Relaxed crystal structures

Li2TiBO5 (P4/nmm), relaxed in r2SCAN:
{"group": "P4/nmm", "origin": 2, "cell": {"a": 6.126, "c": 4.398}, "sites": [["Li", "4d", 0, 0, 0], ["Ti", "2c", 0.25, 0.25, 0.4381], ["B", "2b", 0.75, 0.25, 0.5], ["O", "2c", 0.25, 0.25, 0.8286], ["O", "8i", 0.25, 0.555, 0.3086]]}

Pd2TiBO5 (P4/nmm), relaxed in r2SCAN:
{"group": "P4/nmm", "origin": 2, "cell": {"a": 6.314, "c": 4.761}, "sites": [["Pd", "4d", 0, 0, 0], ["Ti", "2c", 0.25, 0.25, 0.4394], ["B", "2b", 0.75, 0.25, 0.5], ["O", "2c", 0.25, 0.25, 0.8052], ["O", "8i", 0.25, 0.5547, 0.3272]]}

Pd2TiBO5 (P4/nmm), no spin, relaxed in r2SCAN:
{"group": "P4/nmm", "origin": 2, "cell": {"a": 6.508, "c": 4.403}, "sites": [["Pd", "4d", 0, 0, 0], ["Ti", "2c", 0.25, 0.25, 0.3935], ["B", "2b", 0.75, 0.25, 0.5], ["O", "2c", 0.25, 0.25, 0.772], ["O", "8i", 0.25, 0.5612, 0.3095]]}

BaBe2TiO5 (R3m), relaxed in r2SCAN:
{"group": "R3m", "cell": {"a": 5.649, "c": 20.982}, "sites": [["Ba", "3a", 0, 0, 0.5571], ["Ba", "3a", 0, 0, 0.7663], ["Ti", "3a", 0, 0, 0.1735], ["Ti", "3a", 0, 0, 0.3853], ["Be", "3a", 0, 0, 0.0585], ["Be", "9b", 0.1666, 0.8334, 0.9586], ["O", "3a", 0, 0, -0.0169], ["O", "9b", 0.4827, 0.5173, -0.012], ["O", "9b", 0.1553, 0.8447, 0.0958], ["O", "9b", 0.1717, 0.8283, 0.8814]]}

SrBe2TiO5 (R3m), relaxed in r2SCAN:
{"group": "R3m", "cell": {"a": 5.529, "c": 20.813}, "sites": [["Sr", "3a", 0, 0, 0.559], ["Sr", "3a", 0, 0, 0.7683], ["Ti", "3a", 0, 0, 0.1686], ["Ti", "3a", 0, 0, 0.3809], ["Be", "3a", 0, 0, 0.0541], ["Be", "9b", 0.1654, 0.8346, 0.9535], ["O", "3a", 0, 0, -0.0212], ["O", "9b", 0.4863, 0.5137, -0.0174], ["O", "9b", 0.1559, 0.8441, 0.0922], ["O", "9b", 0.1675, 0.8325, 0.8759]]}

PbBe2TiO5 (R3m), relaxed in r2SCAN:
{"group": "R3m", "cell": {"a": 5.596, "c": 20.982}, "sites": [["Pb", "3a", 0, 0, 0.562], ["Pb", "3a", 0, 0, 0.7769], ["Ti", "3a", 0, 0, 0.1549], ["Ti", "3a", 0, 0, 0.3736], ["Be", "3a", 0, 0, 0.0401], ["Be", "9b", 0.1674, 0.8326, 0.9415], ["O", "3a", 0, 0, -0.035], ["O", "9b", 0.4831, 0.5169, -0.0312], ["O", "9b", 0.1546, 0.8454, 0.0783], ["O", "9b", 0.1698, 0.8302, 0.8635]]}
